Relaxed structures from a DFT study of an O vacancy near the interface of HfO2/SiO2 on Si(001)

They can include metastable forms and reference structures, such as a clean host or a free molecule. Learned potentials proposed many of the starting structures, and made any amorphous part.

A periodic cell (H4Hf33O129Si122), relaxed in r2SCAN:
288
Lattice="10.8885 0 0 0 10.8885 0 1.0762 -0.3654 37.9438" pbc="T T T"
O 2.868 2.694 0.126
O 8.33 8.079 0.191
Si 4.04 3.828 0.277
Si 9.467 9.242 0.259
Si 1.596 1.708 0.393
Si 2.007 7.016 0.353
Si 4.113 9.352 0.411
Si 7.514 1.769 0.547
Si 7.205 6.944 0.485
Si 9.188 3.543 0.594
Si 0.248 8.109 1.529
Si 2.826 0.015 1.594
Si 5.678 2.742 1.64
Si 8.479 -0.015 1.701
Si 3.025 5.426 1.705
Si 5.638 8.156 1.74
Si 0.106 2.723 1.843
Si 8.309 5.347 1.782
Si 4.276 1.332 2.961
Si 9.791 6.749 2.983
Si 1.538 9.486 2.985
Si 7.041 9.53 3.041
Si 1.568 4.112 3.062
Si 6.935 4.058 3.148
Si 4.346 6.756 3.118
Si 9.788 1.249 3.182
Si 5.63 -0.024 4.375
Si 2.934 2.686 4.367
Si 8.353 2.655 4.432
Si 0.216 5.439 4.43
Si 2.916 8.138 4.377
Si 8.41 8.115 4.359
Si 5.648 5.412 4.525
Si 0.259 10.783 4.481
Si 1.613 1.312 5.779
Si 6.987 1.305 5.775
Si 4.261 4.02 5.797
Si 9.741 4.034 5.769
Si 1.575 6.788 5.775
Si 7.065 6.777 5.796
Si 9.743 9.438 5.789
Si 4.291 9.484 5.757
Si 8.366 -0.068 7.107
Si 0.219 2.663 7.125
Si 5.642 2.662 7.139
Si 2.915 5.407 7.127
Si 5.665 8.125 7.131
Si 2.954 -0.048 7.156
Si 8.398 5.386 7.159
Si 0.21 8.095 7.16
Si 4.32 1.303 8.527
Si 9.724 1.29 8.472
Si 1.574 4.041 8.487
Si 7.01 4.011 8.497
Si 4.3 6.738 8.489
Si 9.754 6.735 8.538
Si 1.576 9.459 8.5
Si 7.035 9.476 8.498
Si 11.061 -0.092 9.832
Si 2.958 2.705 9.842
Si 5.697 -0.061 9.873
Si 8.357 2.629 9.854
Si 5.651 5.366 9.858
Si 11.111 5.361 9.883
Si 2.952 8.101 9.858
Si 8.372 8.103 9.875
Si 1.567 1.3 11.088
Si 9.709 3.992 11.199
Si 1.596 6.732 11.225
Si 6.997 6.731 11.216
Si 4.358 9.443 11.207
Si 7.033 1.274 11.287
Si 4.328 4.019 11.277
Si 9.71 9.46 11.267
Si 2.975 0 12.412
Si 11.072 2.567 12.469
Si 2.977 5.419 12.617
Si 8.356 5.372 12.555
Si 5.677 8.069 12.64
Si 11.108 8.085 12.574
Si 8.33 -0.122 12.703
Si 5.685 2.636 12.666
Si 1.552 3.954 13.747
Si 1.681 9.5 13.741
Si 9.724 6.727 13.924
Si 4.284 1.223 13.952
Si 9.782 1.227 13.961
Si 7.053 4.024 14.011
Si 4.282 6.781 14.084
Si 6.985 9.388 14.143
Si 2.634 2.417 15.114
Si 10.951 5.119 15.075
Si 0.567 0.07 15.163
Si 8.749 2.895 15.224
Si 3.286 8.64 15.211
Si 5.893 5.607 15.348
Si 5.085 10.293 15.251
Si 8.21 7.759 15.432
O 1.562 1.285 15.599
O 9.875 4.008 15.687
O 7.052 6.667 15.814
H 0.86 5.78 16.13
O 3.054 3.134 16.509
O 8.171 2.185 16.576
O 11.241 10.146 16.576
O 5.236 5.063 16.736
O 2.471 8.461 16.659
H 5.37 10.713 16.653
O 8.914 8.104 16.886
Si 1.328 9.242 17.525
O 9.995 5.896 17.878
Si 2.529 3.291 18.032
Si 7.968 2.618 18.123
O 1.084 4.057 18.053
Si 9.761 7.472 18.122
O 6.483 3.271 18.224
Si 5.351 4.434 18.215
O 11.201 8.206 18.256
O 9.272 3.493 18.54
Si 10.52 4.548 18.638
O 2.129 10.125 18.627
O 2.288 1.864 18.729
O 3.845 4.009 18.709
O 7.888 1.315 19.055
O 5.962 5.51 19.268
O 8.924 7.672 19.536
Si 1.866 0.552 19.554
O 11.13 0.522 19.802
O 6.716 10.031 19.998
O 10.759 4.912 20.174
Si 7.793 0.35 20.336
Si 10.069 -0.115 20.835
Si 6.411 5.284 20.811
O 2.671 0.543 20.951
Si 9.171 8.025 21.093
O 10.377 9.116 21.114
O 7.869 4.72 21.183
O 6.384 6.798 21.436
Hf 5.959 8.882 21.395
O 5.285 4.292 21.472
O 7.343 1.028 21.728
O 3.188 5.867 21.652
Hf 9.83 4.588 21.848
O 4.065 8.341 21.781
O 7.93 8.674 21.996
O 9.459 6.785 22.096
O 1.467 7.853 22.135
O 10.205 2.742 22.187
O 2.874 3.227 22.172
Si 3.87 4.493 22.192
Si 2.94 7.312 22.333
O 10.561 0.185 22.366
O 5.253 10.443 22.581
Hf 3.154 1.123 22.787
O 11.386 5.093 23.155
Hf 0.665 9.361 23.204
Hf 7.636 6.738 23.281
O 2.496 10.036 23.365
Hf 6.567 0.929 23.572
O 4.925 2.088 23.582
O 1.557 1.83 23.668
Hf 10.356 1.687 23.836
O 3.813 4.738 23.839
O 6.485 5.152 23.791
O 8.883 5.004 23.94
O 5.876 7.757 23.906
O 8.333 2.097 24.034
O 3.321 7.349 24.008
Hf 1.808 3.894 24.123
Hf 4.41 9.314 24.156
O 10.715 -0.206 24.749
O 11.458 7.94 24.677
Hf 10.444 6.139 24.753
O 8.714 7.565 24.771
Hf 5.041 6.052 24.934
O 6.246 10.219 24.87
O 3.739 0.426 25.038
Hf 7.499 3.731 24.985
O 10.988 3.2 25.198
O 1.379 5.574 25.513
O 6.556 1.745 25.584
Hf 4.541 2.31 25.724
O 2.699 3.102 25.839
O 5.582 4.126 25.871
Hf 2.163 7.402 26.02
O 3.734 8.869 26.046
O 6.683 6.388 26.291
O 3.779 6.129 26.48
O 8.611 9.877 26.518
O 9.763 6.097 26.616
Hf 6.825 -0.149 26.759
Hf 8.291 7.69 26.777
Hf 10.538 10.545 26.753
O 1.475 0.892 26.86
O 7.983 3.852 26.884
O 1.284 9.214 26.875
Hf 3.016 10.571 26.922
O 9.933 1.573 27.016
Hf 0.917 2.829 27.102
O 4.676 0.975 27.351
O 6.501 8.903 27.549
Hf 6.497 5.011 27.854
O 9.953 8.025 28.036
O 1.958 6.998 28.07
O 7.273 1.213 28.193
O 10.381 4.015 28.187
O 2.24 3.858 28.283
Hf 8.874 2.594 28.369
O 4.905 3.732 28.383
Hf 3.367 5.545 28.464
O 7.991 6.265 28.534
Hf 9.925 5.947 28.754
O 5.208 6.461 28.829
O 2.766 9.815 28.871
O 10.619 10.422 28.858
Hf 11.704 8.601 28.971
Hf 5.594 1.966 29.183
O 0.896 1.96 29.345
O 7.282 3.558 29.386
Hf 5.759 8.397 29.374
O 5.413 10.559 29.643
O 3.725 1.588 29.88
O 11.065 7.008 30.105
Hf 2.341 3.039 30.173
O 9.258 1.964 30.261
O 2.91 5.173 30.351
O 7.364 8.251 30.364
Hf 3.62 10.444 30.518
Hf 10.888 0.567 30.567
O 9.519 4.739 30.738
O 4.407 8.545 30.882
O 0.893 9.432 30.88
O 5.837 2.578 31.22
Hf 7.912 3.311 31.381
O 1.935 0.921 31.585
O 1.046 3.767 31.631
Si 7.694 8.466 31.931
Si 10.563 4.57 31.951
O 3.487 3.443 32.056
O 7.063 4.994 32.067
Hf 11.149 7.934 32.13
O 2.384 7.276 32.238
O 9.158 7.912 32.195
O 9.864 0.161 32.255
O 7.441 10.019 32.281
Hf 2.502 5.248 32.432
Si 4.815 2.66 32.496
O 7.788 1.772 32.615
O 11.22 5.881 32.616
O 3.194 9.894 32.688
O 4.245 1.169 32.85
O 6.492 7.654 32.762
Si 8.39 0.309 32.895
O 4.714 6.004 32.925
Hf 4.04 8.011 32.949
Si 2.728 0.532 32.973
O 9.759 3.641 33.053
Si 6.362 5.999 33.085
O 5.423 3.357 33.84
O 11.181 8.759 33.934
O 1.907 0.822 34.295
O 2.43 5.233 34.392
O 8.252 0.104 34.516
O 7.167 5.879 34.501
Si 9.974 3.473 34.714
O 3.401 7.651 34.806
O 11.498 2.92 35.065
O 8.782 2.539 35.245
O 9.242 7.492 35.241
O 3.476 2.566 35.323
O 9.624 4.943 35.274
Si 1.943 1.988 35.433
Si 5.103 2.822 35.364
Si 2.432 6.477 35.422
Si 10.743 8.158 35.357
Si 7.804 1.269 35.539
O 6.191 1.596 35.501
Si 8.468 6.086 35.465
O 11.812 6.998 35.716
O 5.432 3.809 36.623
O 10.797 9.225 36.613
O 1.854 1.278 36.889
O 2.858 5.884 36.879
O 8.151 0.786 37.033
O 7.847 5.995 36.964
H 5.847 9.557 37.148
H 10.75 3.602 37.209
O 4.111 7.849 37.876

A periodic cell (H4Hf33O129Si122, charge +2), relaxed in r2SCAN:
288
Lattice="10.8885 0 0 0 10.8885 0 1.0762 -0.3654 37.9438" pbc="T T T"
O 2.884 2.735 0.171
Si 4.061 3.862 0.237
O 8.362 8.108 0.229
Si 9.493 9.272 0.218
Si 2.045 7.051 0.319
Si 1.615 1.737 0.379
Si 4.158 9.393 0.385
Si 7.547 1.801 0.514
Si 7.233 6.967 0.46
Si 9.231 3.584 0.566
Si 0.289 8.153 1.529
Si 2.873 0.055 1.596
Si 5.718 2.787 1.637
Si 8.521 0.028 1.698
Si 3.064 5.468 1.704
Si 5.679 8.199 1.738
Si 0.135 2.767 1.848
Si 8.356 5.379 1.78
Si 4.322 1.378 2.95
Si 1.611 4.153 3.046
Si 9.836 6.791 2.967
Si 1.581 9.531 2.978
Si 7.088 9.57 3.027
Si 6.976 4.101 3.141
Si 4.387 6.801 3.106
Si 9.826 1.291 3.178
Si 5.685 0.03 4.38
Si 2.985 2.735 4.377
Si 8.4 2.706 4.446
Si 0.264 5.485 4.436
Si 2.964 8.19 4.388
Si 8.462 8.162 4.369
Si 5.695 5.463 4.529
Si 0.308 10.833 4.49
Si 1.664 1.363 5.781
Si 7.041 1.353 5.78
Si 4.314 4.072 5.799
Si 9.795 4.084 5.771
Si 1.628 6.833 5.774
Si 7.116 6.826 5.795
Si 4.348 9.539 5.754
Si 9.798 9.487 5.792
Si 8.426 -0.013 7.129
Si 0.279 2.72 7.146
Si 2.974 5.462 7.149
Si 5.726 8.184 7.148
Si 3.016 0.01 7.171
Si 5.701 2.72 7.156
Si 8.456 5.442 7.176
Si 0.272 8.149 7.177
Si 9.788 1.346 8.485
Si 4.384 1.363 8.536
Si 1.635 4.097 8.504
Si 7.072 4.068 8.508
Si 4.365 6.798 8.499
Si 9.818 6.791 8.546
Si 1.643 9.516 8.507
Si 7.096 9.532 8.515
Si 5.767 0.011 9.904
Si 11.131 -0.034 9.858
Si 8.424 2.691 9.883
Si 3.026 2.765 9.869
Si 0.289 5.426 9.914
Si 5.722 5.432 9.885
Si 3.027 8.172 9.884
Si 8.446 8.163 9.901
Si 1.643 1.354 11.107
Si 9.774 4.056 11.222
Si 1.671 6.806 11.239
Si 7.074 6.796 11.235
Si 4.435 9.514 11.231
Si 7.111 1.339 11.318
Si 4.399 4.083 11.294
Si 9.786 9.518 11.291
Si 3.043 0.065 12.468
Si 11.148 2.624 12.499
Si 8.428 5.44 12.609
Si 3.058 5.501 12.639
Si 11.188 8.147 12.62
Si 8.418 -0.061 12.743
Si 5.765 2.716 12.7
Si 5.782 8.158 12.67
Si 1.616 4.043 13.741
Si 1.759 9.554 13.794
Si 4.376 1.298 13.977
Si 9.884 1.272 13.991
Si 9.813 6.785 13.966
Si 7.118 4.102 14.058
Si 4.378 6.878 14.076
Si 7.098 9.452 14.196
Si 2.714 2.528 15.112
Si 11.024 5.162 15.135
Si 0.678 0.128 15.266
Si 8.815 2.929 15.251
Si 3.393 8.711 15.257
Si 5.192 10.378 15.284
Si 5.973 5.733 15.399
Si 8.357 7.828 15.537
O 1.652 1.387 15.561
O 9.932 4.051 15.71
O 7.17 6.75 15.861
H 0.927 5.806 16.201
O 8.209 2.144 16.533
O 3.063 3.294 16.485
H 5.474 -0.085 16.682
O 5.196 5.298 16.748
O 2.615 8.51 16.697
O 0.58 10.267 16.708
O 9.117 8.156 16.949
Si 1.569 9.351 17.653
Si 2.528 3.366 18.027
O 6.406 3.354 17.954
O 10.1 5.967 17.999
Si 7.842 2.596 18.059
O 1.017 3.991 18.065
Si 5.312 4.528 18.172
Si 9.952 7.57 18.248
O 0.525 8.305 18.344
O 9.147 3.497 18.493
O 2.521 10.226 18.638
O 2.441 1.909 18.686
O 3.799 4.172 18.675
Si 10.452 4.506 18.66
O 7.506 1.274 18.925
O 4.821 0.92 19.189
O 5.985 5.453 19.305
Si 3.21 0.658 19.376
O 9.111 7.826 19.625
O 6.337 9.865 19.804
Si 6.31 0.617 19.851
O 10.671 4.741 20.223
O 2.942 0.575 20.947
Si 6.325 5.112 20.859
Si 10.753 1.299 20.985
O 7.775 4.495 21.183
Si 9.139 8.077 21.237
Hf 5.852 8.687 21.274
O 6.615 1.157 21.354
O 5.159 4.122 21.435
O 6.278 6.599 21.511
O 3.093 5.732 21.665
O 10.163 9.188 21.66
O 3.996 8.183 21.803
Hf 9.695 4.543 21.876
O 10.167 2.533 22.003
O 7.736 8.546 21.989
O 9.298 6.656 22.063
O 1.395 7.725 22.113
O 2.696 3.142 22.181
Si 3.756 4.347 22.185
O 11.266 0.429 22.295
Si 2.855 7.177 22.348
O 5.34 10.177 22.532
Hf 2.972 1.038 22.869
Hf 11.501 9.288 23.122
O 11.261 4.937 23.168
Hf 7.52 6.654 23.309
O 2.525 9.921 23.305
Hf 6.462 0.862 23.356
O 4.781 1.934 23.523
O 8.293 1.977 23.825
O 3.766 4.59 23.842
O 6.409 5.016 23.797
O 1.512 1.889 23.893
O 8.804 4.903 23.928
Hf 10.363 1.603 23.963
O 3.236 7.21 24.016
O 5.792 7.614 23.998
Hf 4.37 9.187 24.102
Hf 1.761 3.895 24.222
O 11.39 7.867 24.654
O 10.541 10.627 24.667
Hf 10.353 6.082 24.753
O 8.645 7.48 24.771
O 6.109 10.21 24.824
O 3.589 0.387 25.031
Hf 7.425 3.601 24.959
Hf 4.965 5.929 24.959
O 10.865 3.158 25.265
O 6.506 1.705 25.443
O 1.29 5.521 25.523
Hf 4.469 2.226 25.674
O 2.654 3.07 25.936
O 5.521 4.032 25.903
Hf 2.093 7.359 25.996
O 3.654 8.811 26.014
O 6.615 6.309 26.3
O 3.695 6.053 26.486
O 8.532 9.795 26.465
O 9.69 6.027 26.615
Hf 6.753 -0.206 26.674
Hf 10.447 10.449 26.746
O 1.365 0.814 26.822
Hf 8.212 7.621 26.768
O 1.208 9.158 26.84
O 7.915 3.774 26.856
Hf 2.938 10.516 26.877
O 9.831 1.477 26.968
Hf 0.864 2.758 27.154
O 4.62 0.931 27.305
O 6.43 8.865 27.517
Hf 6.435 4.943 27.855
O 9.894 7.978 28.007
O 7.179 1.164 28.123
O 1.899 6.963 28.063
O 10.295 3.937 28.191
Hf 8.79 2.513 28.325
O 2.142 3.855 28.326
O 4.828 3.706 28.437
Hf 3.316 5.518 28.475
O 7.935 6.2 28.54
Hf 9.866 5.882 28.736
O 5.16 6.431 28.821
O 2.692 9.764 28.841
O 10.546 10.374 28.831
Hf 11.646 8.545 28.945
Hf 5.525 1.905 29.157
O 0.865 1.902 29.324
O 7.229 3.491 29.367
Hf 5.716 8.367 29.352
O 5.339 10.517 29.624
O 3.663 1.535 29.871
O 10.998 6.964 30.095
O 9.197 1.893 30.23
Hf 2.302 3.004 30.178
O 7.33 8.252 30.344
O 2.87 5.147 30.375
Hf 10.832 0.521 30.542
Hf 3.54 10.391 30.486
O 9.475 4.677 30.745
O 4.356 8.501 30.863
O 11.74 9.393 30.852
O 5.801 2.509 31.209
Hf 7.866 3.259 31.349
O 1.886 0.885 31.588
O 1.01 3.72 31.637
Si 7.66 8.445 31.912
Si 10.528 4.526 31.951
O 3.457 3.405 32.059
O 7.03 4.94 32.07
Hf 11.11 7.889 32.093
O 2.347 7.237 32.238
O 9.12 7.886 32.193
O 9.835 0.125 32.251
O 7.406 9.99 32.3
Hf 2.467 5.211 32.427
Si 4.784 2.613 32.481
O 7.769 1.749 32.632
O 11.184 5.842 32.61
O 6.459 7.617 32.734
O 3.153 9.858 32.677
Si 8.365 0.28 32.892
O 4.207 1.14 32.879
O 4.686 5.969 32.937
Hf 4.015 7.98 32.91
Si 2.693 0.496 32.965
O 9.746 3.605 33.075
Si 6.336 5.967 33.07
O 5.409 3.319 33.822
O 11.177 8.725 33.909
O 1.893 0.8 34.307
O 2.397 5.215 34.407
O 8.244 0.087 34.526
O 7.159 5.868 34.492
Si 9.965 3.458 34.716
O 3.388 7.649 34.8
O 11.487 2.904 35.095
O 8.781 2.53 35.286
Si 5.097 2.805 35.339
O 9.616 4.928 35.291
O 9.24 7.485 35.256
Si 10.744 8.146 35.33
Si 1.937 1.975 35.422
O 3.471 2.553 35.352
Si 8.463 6.076 35.44
Si 2.424 6.478 35.401
Si 7.799 1.259 35.532
O 6.186 1.589 35.531
O 11.812 7.006 35.755
O 5.433 3.817 36.595
O 10.796 9.24 36.584
O 1.861 1.281 36.904
O 2.878 5.904 36.876
O 8.146 0.778 37.044
O 7.855 6.011 36.964
H 5.888 9.598 37.125
H 10.825 3.674 37.208
O 4.154 7.886 37.882

A periodic cell (H4Hf33O129Si122, charge +2), relaxed in r2SCAN:
288
Lattice="10.8885 0 0 0 10.8885 0 1.0762 -0.3654 37.9438" pbc="T T T"
O 2.855 2.738 0.178
Si 4.038 3.858 0.246
O 8.322 8.118 0.23
Si 9.468 9.268 0.219
Si 2.011 7.038 0.319
Si 1.589 1.735 0.381
Si 4.115 9.389 0.379
Si 7.52 1.798 0.514
Si 7.206 6.965 0.456
Si 9.196 3.583 0.562
Si 0.252 8.14 1.528
Si 2.834 0.05 1.595
Si 5.684 2.776 1.638
Si 8.485 0.022 1.696
Si 3.029 5.461 1.708
Si 5.637 8.193 1.726
Si 0.097 2.763 1.843
Si 8.318 5.375 1.779
Si 4.277 1.374 2.947
Si 1.565 4.151 3.042
Si 9.791 6.789 2.966
Si 1.534 9.528 2.971
Si 7.04 9.568 3.017
Si 6.932 4.099 3.136
Si 4.343 6.804 3.102
Si 9.781 1.293 3.174
Si 5.634 0.023 4.374
Si 2.933 2.729 4.371
Si 8.349 2.703 4.44
Si 0.213 5.48 4.431
Si 2.912 8.187 4.382
Si 8.407 8.158 4.36
Si 5.643 5.458 4.521
Si 0.256 10.828 4.481
Si 4.288 9.538 5.747
Si 1.604 1.361 5.772
Si 6.982 1.354 5.77
Si 4.256 4.072 5.788
Si 9.736 4.085 5.764
Si 1.569 6.835 5.766
Si 7.056 6.825 5.785
Si 9.738 9.488 5.78
Si 8.362 -0.015 7.116
Si 0.214 2.716 7.134
Si 5.636 2.717 7.144
Si 2.911 5.459 7.136
Si 5.66 8.179 7.136
Si 2.949 0.006 7.161
Si 8.389 5.44 7.165
Si 0.204 8.148 7.165
Si 9.715 1.349 8.472
Si 4.311 1.364 8.522
Si 1.564 4.1 8.486
Si 6.999 4.07 8.496
Si 4.294 6.797 8.487
Si 9.741 6.797 8.533
Si 1.569 9.515 8.496
Si 7.025 9.531 8.497
Si 11.052 -0.034 9.842
Si 5.688 0.002 9.88
Si 8.345 2.691 9.869
Si 2.95 2.768 9.851
Si 5.645 5.431 9.875
Si 11.1 5.428 9.89
Si 2.946 8.164 9.87
Si 8.361 8.163 9.889
Si 1.56 1.361 11.084
Si 9.692 4.07 11.196
Si 1.583 6.801 11.226
Si 6.982 6.802 11.229
Si 4.352 9.508 11.209
Si 7.019 1.336 11.291
Si 4.313 4.086 11.281
Si 9.698 9.523 11.272
Si 2.964 0.067 12.432
Si 11.061 2.639 12.466
Si 8.346 5.447 12.588
Si 2.961 5.494 12.631
Si 11.097 8.152 12.595
Si 8.316 -0.061 12.717
Si 5.671 2.704 12.676
Si 5.668 8.15 12.668
Si 1.527 4.029 13.738
Si 1.664 9.573 13.75
Si 9.773 1.302 13.936
Si 4.272 1.294 13.959
Si 7.025 4.097 14.013
Si 9.72 6.804 13.952
Si 4.245 6.881 14.088
Si 6.981 9.463 14.173
Si 2.61 2.499 15.118
Si 10.943 5.184 15.107
Si 0.54 0.148 15.183
Si 8.727 2.954 15.223
Si 3.256 8.744 15.264
Si 5.081 10.384 15.28
Si 5.857 5.697 15.352
Si 8.216 7.83 15.497
O 1.547 1.357 15.597
O 9.85 4.07 15.664
O 7.041 6.736 15.771
H 0.853 5.825 16.169
O 8.148 2.203 16.534
O 3.033 3.274 16.465
O 11.172 10.202 16.558
H 5.377 -0.072 16.674
O 5.175 5.221 16.733
O 2.447 8.607 16.699
O 8.87 8.122 16.964
Si 1.25 9.333 17.567
O 9.99 5.929 17.928
Si 2.536 3.377 18.016
Si 7.908 2.669 18.079
O 6.444 3.373 18.073
O 1.052 4.062 18.051
Si 5.324 4.537 18.195
Si 9.735 7.502 18.216
O 11.175 8.239 18.247
O 9.237 3.513 18.477
O 2.461 1.912 18.646
O 3.816 4.146 18.678
Si 10.488 4.551 18.652
O 1.951 10.252 18.679
O 7.752 1.385 19.007
O 5.96 5.551 19.276
Si 1.879 0.726 19.572
O 8.942 7.692 19.631
O 11.194 1.052 19.853
O 6.986 10.052 20.084
O 10.718 4.828 20.206
Si 7.844 0.543 20.391
Si 6.407 5.221 20.81
O 2.737 0.598 20.919
Si 10.107 0.979 21.055
O 7.849 4.563 21.069
Si 9.216 7.99 21.218
Hf 6.076 8.845 21.35
O 5.298 4.199 21.442
O 10.402 8.982 21.411
O 6.42 6.71 21.476
O 3.272 5.802 21.639
O 7.185 1.224 21.695
Hf 9.73 4.479 21.834
O 10.013 2.458 21.873
O 4.178 8.284 21.861
O 9.367 6.609 22.101
O 1.566 7.752 22.094
O 7.919 8.577 22.123
O 2.868 3.182 22.169
Si 3.898 4.413 22.194
Si 3.03 7.239 22.331
O 10.768 0.252 22.368
O 5.393 10.339 22.556
Hf 3.132 1.075 22.802
O 11.3 4.849 23.128
Hf 0.667 9.262 23.069
Hf 7.602 6.671 23.339
O 2.539 9.993 23.273
Hf 6.571 0.893 23.56
O 4.909 2.013 23.585
O 1.536 1.831 23.663
O 3.832 4.655 23.845
O 6.467 5.051 23.805
O 8.862 4.892 23.941
Hf 10.397 1.561 23.97
O 8.393 2.033 24.025
O 3.346 7.258 24.012
O 5.886 7.663 24.007
Hf 4.424 9.232 24.094
Hf 1.839 3.854 24.152
O 11.458 7.858 24.603
Hf 10.433 6.06 24.72
O 8.736 7.481 24.792
O 10.659 10.632 24.752
O 6.201 10.181 24.885
O 3.694 0.382 25.019
Hf 7.493 3.652 25.01
Hf 5.04 5.972 24.966
O 11.002 3.118 25.246
O 1.387 5.517 25.44
O 6.574 1.702 25.561
Hf 4.541 2.239 25.72
O 2.705 3.028 25.867
O 5.577 4.053 25.918
Hf 2.15 7.356 25.975
O 3.71 8.809 25.995
O 6.701 6.297 26.308
O 3.756 6.071 26.488
O 8.59 9.797 26.514
O 9.8 6.021 26.601
Hf 6.803 -0.226 26.755
Hf 8.294 7.615 26.781
O 1.269 9.142 26.845
Hf 10.51 10.445 26.78
O 1.448 0.806 26.854
O 7.988 3.785 26.904
Hf 3.009 10.504 26.875
O 9.915 1.483 27.012
Hf 0.926 2.743 27.133
O 4.679 0.902 27.335
O 6.49 8.828 27.547
Hf 6.499 4.94 27.88
O 1.923 6.922 28.042
O 9.966 7.974 28.012
O 7.259 1.146 28.19
O 10.382 3.933 28.198
O 2.238 3.81 28.295
Hf 8.866 2.516 28.362
O 4.897 3.673 28.431
Hf 3.36 5.501 28.46
O 8.019 6.191 28.537
Hf 9.952 5.877 28.729
O 5.21 6.404 28.833
O 2.77 9.729 28.832
O 10.619 10.357 28.87
Hf 0.834 8.535 28.952
Hf 5.588 1.893 29.188
O 0.916 1.894 29.349
O 7.287 3.488 29.395
Hf 5.757 8.344 29.373
O 5.389 10.49 29.642
O 3.72 1.518 29.893
O 11.062 6.964 30.105
Hf 2.356 2.992 30.175
O 9.265 1.897 30.265
O 2.892 5.143 30.357
O 7.372 8.219 30.358
Hf 3.581 10.37 30.493
Hf 10.895 0.514 30.569
O 9.53 4.677 30.74
O 4.392 8.481 30.881
O 0.948 9.383 30.867
O 5.854 2.501 31.231
Hf 7.925 3.256 31.371
O 1.941 0.876 31.602
O 1.06 3.711 31.643
Si 10.578 4.522 31.947
Si 7.705 8.428 31.922
O 3.51 3.409 32.046
O 7.071 4.938 32.071
Hf 11.16 7.885 32.097
O 9.168 7.875 32.199
O 9.881 0.101 32.267
O 2.389 7.235 32.252
O 7.45 9.976 32.296
Hf 2.513 5.207 32.422
Si 4.828 2.616 32.492
O 7.817 1.735 32.643
O 11.231 5.836 32.611
O 6.501 7.609 32.749
O 3.218 9.858 32.697
Si 8.407 0.263 32.899
O 4.25 1.152 32.913
O 4.72 5.962 32.932
Hf 4.056 7.974 32.929
Si 2.745 0.492 32.98
O 9.775 3.606 33.065
Si 6.369 5.957 33.07
O 5.434 3.337 33.835
O 11.207 8.721 33.916
O 1.921 0.789 34.31
O 2.425 5.2 34.402
O 8.264 0.07 34.532
O 7.178 5.85 34.496
Si 9.983 3.45 34.71
O 3.418 7.628 34.813
O 11.504 2.898 35.087
O 8.799 2.52 35.274
Si 5.109 2.805 35.343
O 9.635 4.918 35.289
O 9.259 7.473 35.254
Si 10.762 8.135 35.329
Si 1.951 1.969 35.419
O 3.485 2.549 35.357
Si 8.482 6.064 35.44
Si 2.442 6.46 35.4
Si 7.811 1.252 35.523
O 6.199 1.587 35.522
O 11.831 6.994 35.751
O 5.434 3.808 36.609
O 10.798 9.225 36.588
O 1.854 1.277 36.899
O 2.874 5.878 36.879
O 8.142 0.776 37.039
O 7.86 5.997 36.958
H 5.84 9.595 37.116
H 10.791 3.669 37.203
O 4.106 7.885 37.884
